Relaxed crystal structures

Cs3Mo12O36(AsO4) (I23), relaxed in r2SCAN+U:
{"group": "I23", "cell": {"a": 12.091}, "sites": [["Cs", "6b", 0, 0.5, 0.5], ["As", "2a", 0, 0, 0], ["Mo", "24f", 0.216, 0.2027, 0.0089], ["O", "8c", 0.0793, 0.0793, 0.0793], ["O", "24f", 0.2775, 0.1201, 0.1243], ["O", "24f", 0.2466, 0.0936, 0.9036], ["O", "24f", 0.3135, 0.2999, 0.989]]}

ZnMo2O4 (Fd-3m), relaxed in HSE06:
{"group": "Fd-3m", "origin": 2, "cell": {"a": 8.671}, "sites": [["Zn", "8a", 0.125, 0.125, 0.125], ["Mo", "16d", 0.5, 0.5, 0.5], ["O", "32e", 0.2559, 0.2559, 0.2559]]}

MgZnMo4O8 (F-43m), relaxed in r2SCAN+U:
{"group": "F-43m", "cell": {"a": 8.774}, "sites": [["Mg", "4a", 0, 0, 0], ["Zn", "4c", 0.25, 0.25, 0.25], ["Mo", "16e", 0.6252, 0.6252, 0.6252], ["O", "16e", 0.3807, 0.3807, 0.3807], ["O", "16e", 0.8691, 0.8691, 0.8691]]}

ZnMnMo4O8 (F-43m), relaxed in r2SCAN+U:
{"group": "F-43m", "cell": {"a": 8.83}, "sites": [["Mn", "4a", 0, 0, 0], ["Zn", "4c", 0.25, 0.25, 0.25], ["Mo", "16e", 0.6246, 0.6246, 0.6246], ["O", "16e", 0.3807, 0.3807, 0.3807], ["O", "16e", 0.8657, 0.8657, 0.8657]]}

LiGaMo4O8 (F-43m), relaxed in r2SCAN+U:
{"group": "F-43m", "cell": {"a": 8.708}, "sites": [["Li", "4a", 0, 0, 0], ["Ga", "4c", 0.25, 0.25, 0.25], ["Mo", "16e", 0.6262, 0.6262, 0.6262], ["O", "16e", 0.3741, 0.3741, 0.3741], ["O", "16e", 0.8665, 0.8665, 0.8665]]}

Zn2GaMo3O8 (P43212), relaxed in r2SCAN+U:
{"group": "P4_32_12", "cell": {"a": 8.618, "c": 8.728}, "sites": [["Zn", "8b", 0.0057, 0.2397, 0.3778], ["Ga", "4a", 0.626, 0.626, 0], ["Mo", "4a", 0.1264, 0.1264, 0], ["Mo", "8b", 0.1157, 0.6237, 0.4948], ["O", "8b", 0.1059, 0.137, 0.7569], ["O", "8b", 0.1196, 0.8716, 0.479], ["O", "8b", 0.1228, 0.6413, 0.2517], ["O", "8b", 0.1253, 0.6317, 0.7399]]}
